Crystal record: Fe4Al3GaGe4 (I4mm)

This crystal was derived from FeAlGe (P4/nmm; itself a constructed crystal) by replacing 25% of the Al by Ga in an ordered pattern.

We optimised the atoms and lattice with plane-wave r2SCAN in our DFT code, keeping the symmetry. For comparison we relaxed it with the hybrid HSE06 (our DFT code) and PBEsol (our DFT code).

Computing times, on virtual CPUs of a shared AMD EPYC server
Method | k-points | One run
r2SCAN (our DFT code) | 6×6×6 | 79 s on 1 CPU
PBEsol (our DFT code) | 6×6×6 | 44 s on 1 CPU
SCAN (VASP) | 6×6×6 | not given
HSE06 (our DFT code) | 6×6×6 | 1.7 min on 8 CPUs
One run is the wall time to compute the 12-atom cell from scratch, at fixed geometry with those k-points, plus any analysis of its bands, orbitals and charges, which differs between methods.

The properties listed below are for a state with no moment on Fe. HSE06 tends to make a metal's bands too wide and its moments too large, so a GGA is often nearer to measurement. The density of states is a broadened average over interpolated bands, and can be 20% or more from the value at the Fermi level itself.

Property | Method and value
Formation energy (eV/atom) | r2SCAN gives −0.041, HSE06 gives 0.160, PBEsol gives −0.275
Volume per atom (Å³) | r2SCAN gives 14.10, HSE06 gives 13.98, PBEsol gives 13.98
Bulk modulus (GPa) | HSE06 gives 150, PBEsol gives 143
Density of states within 0.4 eV of E_F (states/eV per atom) | r2SCAN gives 0.55, HSE06 gives 0.32, PBEsol gives 0.65
Shear modulus (GPa) | HSE06 gives 95, PBEsol gives 81

It has no band gap in r2SCAN, and the states at the Fermi level are mainly Fe d. It has none in HSE06 either. The machine-learned potential SevenNet-l3i5 disagrees on the shear modulus, giving 34 GPa.

At 0 K, r2SCAN finds no imaginary vibration at the zone centre.

data_Fe4Al3GaGe4
_symmetry_space_group_name_H-M 'I4mm'
_symmetry_Int_Tables_number 107
_cell_length_a 5.577
_cell_length_b 5.577
_cell_length_c 10.881
_cell_angle_alpha 90
_cell_angle_beta 90
_cell_angle_gamma 90
loop_
_atom_site_label
_atom_site_fract_x
_atom_site_fract_y
_atom_site_fract_z
Ga1 0 0 0.1097
Al1 0 0 0.6148
Al2 0 0.5 0.3863
Fe1 0.2489 0.2489 0.2504
Ge1 0 0 0.8782
Ge2 0 0 0.3817
Ge3 0 0.5 0.1206